Relaxed structures: P63/mmc Mg(0001) on Pmmn Cu3Sn(100)

6 cells of Mg(0001) on 2 of Cu3Sn(100), with [1-100] along [010]; the film is strained by +0.9% and +0.3% in the plane and −0.1% along its normal. The learned potential PET-MAD placed the film on the substrate, for up to three pairs of terminations. DFT then relaxed up to 6 Å on each side of the interface, with the rest of the substrate held and the rest of the film rigid, and the same atoms of each slab alone.

The interface (Cu36Mg30Sn12), relaxed in r2SCAN+rVV10:
78
Lattice="0 5.4595 0 -9.5132 0 0 0 0 38.4" pbc="T T F"
Sn -5.522 2.734 7.392
Sn -0.765 2.734 7.392
Cu -5.692 0.003 7.729
Cu -0.935 0.003 7.729
Cu -7.885 1.413 7.727
Cu -3.128 1.413 7.727
Cu -7.886 4.05 7.729
Cu -3.13 4.05 7.729
Sn -8.734 0.002 9.792
Sn -3.977 0.002 9.792
Cu -6.36 1.422 9.783
Cu -1.603 1.422 9.783
Cu -8.645 2.732 9.798
Cu -3.889 2.732 9.798
Cu -6.358 4.039 9.781
Cu -1.602 4.039 9.781
Cu -5.715 0 11.898
Cu -0.958 0 11.898
Cu -7.873 1.387 11.914
Cu -3.116 1.387 11.914
Cu -7.874 4.073 11.914
Cu -3.118 4.073 11.914
Sn -5.506 2.73 11.954
Sn -0.75 2.73 11.954
Sn -8.777 0.004 14.046
Sn -4.006 0.001 14.044
Cu -6.412 1.321 14.05
Cu -1.635 1.337 14.076
Cu -8.556 2.724 14.071
Cu -3.78 2.736 14.068
Cu -6.397 4.115 14.055
Cu -1.64 4.13 14.064
Cu -0.955 0.003 16.241
Cu -7.863 1.345 16.235
Cu -3.129 1.376 16.205
Sn -5.522 2.694 16.17
Sn -0.735 2.743 16.195
Cu -7.886 4.091 16.171
Cu -3.111 4.061 16.217
Cu -5.671 5.458 16.178
Cu -6.388 4.142 18.192
Cu -1.66 1.538 18.327
Cu -8.518 2.666 18.382
Cu -3.997 2.666 18.41
Sn -8.79 5.407 18.375
Sn -3.941 5.395 18.358
Cu -6.311 1.442 18.545
Cu -1.617 4.053 18.489
Mg -6.253 3.454 20.646
Mg -0.004 3.452 20.713
Mg -1.507 0.647 20.762
Mg -3.044 3.47 20.751
Mg -7.79 0.873 20.872
Mg -4.747 0.888 20.886
Mg -7.857 4.379 23.248
Mg -9.458 1.655 23.297
Mg -3.08 1.652 23.309
Mg -4.688 4.383 23.255
Mg -1.507 4.383 23.299
Mg -6.27 1.69 23.354
Mg -7.855 0.757 25.853
Mg -4.684 0.757 25.853
Mg -1.513 0.757 25.853
Mg -9.441 3.487 25.853
Mg -6.27 3.487 25.853
Mg -3.099 3.487 25.853
Mg -9.44 1.661 28.444
Mg -6.269 1.661 28.444
Mg -3.098 1.661 28.444
Mg -7.854 4.391 28.444
Mg -4.683 4.391 28.444
Mg -1.512 4.391 28.444
Mg -7.855 0.758 31.053
Mg -4.684 0.758 31.053
Mg -1.513 0.758 31.053
Mg -9.441 3.488 31.053
Mg -6.27 3.488 31.053
Mg -3.099 3.488 31.053

The strained slab of P63/mmc Mg(0001) alone (Mg30), relaxed in r2SCAN+rVV10:
30
Lattice="0 5.4595 0 -9.5132 0 0 0 0 24" pbc="T T F"
Mg -7.834 0.744 6.805
Mg -4.663 0.745 6.804
Mg -1.493 0.746 6.805
Mg -9.42 3.474 6.803
Mg -6.248 3.474 6.808
Mg -3.08 3.475 6.804
Mg -9.42 1.645 9.413
Mg -6.248 1.642 9.412
Mg -3.079 1.645 9.414
Mg -7.835 4.372 9.413
Mg -4.662 4.374 9.413
Mg -1.492 4.374 9.411
Mg -7.835 0.741 11.998
Mg -4.664 0.741 11.998
Mg -1.493 0.741 11.998
Mg -9.421 3.471 11.998
Mg -6.25 3.471 11.998
Mg -3.079 3.471 11.998
Mg -9.42 1.645 14.588
Mg -6.249 1.645 14.588
Mg -3.078 1.645 14.588
Mg -7.834 4.375 14.588
Mg -4.663 4.375 14.588
Mg -1.492 4.375 14.588
Mg -7.835 0.742 17.197
Mg -4.664 0.742 17.197
Mg -1.493 0.742 17.197
Mg -9.421 3.472 17.197
Mg -6.25 3.472 17.197
Mg -3.079 3.472 17.197
